Relaxed surfaces of Mg2Zn (Ibam)

Miller indices refer to the conventional cell with roughly a = 6.3 Å, b = 7.0 Å, c = 5.2 Å. A slab's termination, or an adsorbate's site, needn't be the most stable one. Unless it was free, the lattice is the bulk crystal's, which may come from another functional.

A (110) slab (12 Mg and 6 Zn atoms), relaxed in r2SCAN with the first 6 atoms held:
18
Lattice="5.2009 0 0 2.6005 4.7305 0 0 0 26.9945" pbc="T T F"
Mg 5.201 2.366 11.89
Zn 1.3 0 12.734
Zn 3.901 0 12.734
Mg 2.6 2.365 13.578
Mg 5.201 0.829 15.104
Mg 5.201 3.873 15.095
Mg 2.6 2.38 7.284
Zn 1.3 0.015 7.876
Zn 3.901 0.015 7.876
Mg 5.201 2.38 8.841
Mg 2.6 0.837 10.344
Mg 2.6 3.911 10.34
Mg 2.6 2.339 16.681
Zn 3.901 4.703 17.461
Zn 6.501 4.703 17.461
Mg 5.201 2.338 18.608
Mg 2.6 0.834 19.765
Mg 2.6 3.838 19.764

A (110) slab (24 Mg and 12 Zn atoms), relaxed in r2SCAN:
36
Lattice="5.3982 0 0 0.3873 9.1154 0 0 0 28.521" pbc="T T F"
Mg 2.432 7.274 7.3
Mg 4.995 8.679 7.298
Mg 2.056 1.094 8.647
Mg 4.975 5.741 8.647
Zn 3.514 3.42 9.398
Zn 4.748 1.21 9.462
Zn 2.287 5.627 9.464
Zn 1.014 7.97 9.565
Mg 0.816 3.418 10.332
Mg 3.711 7.973 10.382
Mg 0.711 0.403 11.891
Mg 3.392 1.874 11.873
Mg 3.615 4.954 11.887
Mg 0.899 6.408 11.89
Mg 0.793 3.41 13.399
Mg 3.691 7.957 13.435
Zn 3.493 3.407 14.249
Zn 4.747 1.125 14.261
Zn 2.242 5.681 14.272
Zn 0.989 7.962 14.26
Mg 2.044 1.131 15.086
Mg 4.942 5.678 15.122
Mg 4.836 2.679 16.631
Mg 2.12 4.133 16.634
Mg 2.343 7.213 16.648
Mg 5.024 8.685 16.63
Mg 2.024 1.115 18.139
Mg 4.919 5.669 18.189
Zn 4.721 1.117 18.956
Zn 3.448 3.461 19.057
Zn 2.222 5.668 19.123
Zn 0.987 7.877 19.059
Mg 0.76 3.347 19.874
Mg 3.68 7.994 19.874
Mg 0.74 0.408 21.223
Mg 3.303 1.813 21.221

A (130) slab (20 Mg and 10 Zn atoms), relaxed in r2SCAN:
30
Lattice="5.2009 0 0 2.6005 10.5521 0 0 0 23.5506" pbc="T T F"
Mg 2.611 4.45 7.379
Mg 2.603 7.863 7.379
Zn 1.324 1.898 7.504
Zn 3.878 1.892 7.509
Mg 5.202 9.916 7.826
Mg 5.201 6.515 8.047
Mg 5.2 3.763 9.247
Mg 5.203 0.23 9.306
Zn 6.499 8.348 9.752
Zn 3.905 8.351 9.751
Mg 2.603 5.908 10.006
Mg 2.6 2.396 10.073
Mg 5.2 10.211 11.351
Mg 5.201 6.7 11.58
Zn 1.285 4.229 11.774
Zn 3.916 4.228 11.777
Mg 5.201 1.758 11.971
Mg 2.601 8.798 12.199
Mg 2.597 2.549 13.545
Mg 2.601 6.061 13.478
Zn 1.296 0.107 13.8
Zn 3.903 0.109 13.798
Mg 5.199 8.227 14.245
Mg 5.202 4.694 14.303
Mg 5.2 1.942 15.504
Mg 2.599 9.093 15.724
Zn 3.877 6.559 16.047
Zn 6.524 6.565 16.042
Mg 2.598 0.594 16.171
Mg 2.59 4.007 16.171

A (310) slab (20 Mg and 10 Zn atoms), relaxed in r2SCAN:
30
Lattice="5.2009 0 0 2.6005 10.6035 0 0 0 23.5229" pbc="T T F"
Mg 5.199 0.601 7.379
Mg 5.192 4.034 7.39
Zn 3.924 6.599 7.522
Zn 6.477 6.592 7.518
Mg 5.2 9.132 7.83
Mg 2.601 1.949 8.054
Mg 2.602 4.712 9.239
Mg 2.598 8.27 9.31
Zn 1.302 0.104 9.749
Zn 3.897 0.102 9.748
Mg 5.198 2.547 9.999
Mg 5.202 6.079 10.078
Mg 5.202 8.828 11.33
Mg 2.601 1.76 11.569
Zn 1.315 4.233 11.76
Zn 3.886 4.235 11.763
Mg 2.6 6.707 11.954
Mg 2.599 10.243 12.193
Mg 5.2 2.388 13.444
Mg 5.204 5.92 13.524
Zn 3.899 8.364 13.774
Zn 6.505 8.365 13.775
Mg 2.603 0.197 14.213
Mg 2.599 3.755 14.284
Mg 2.6 6.519 15.469
Mg 2.601 9.939 15.693
Zn 1.277 1.869 16
Zn 3.925 1.875 16.005
Mg 5.21 4.434 16.133
Mg 5.203 7.867 16.144
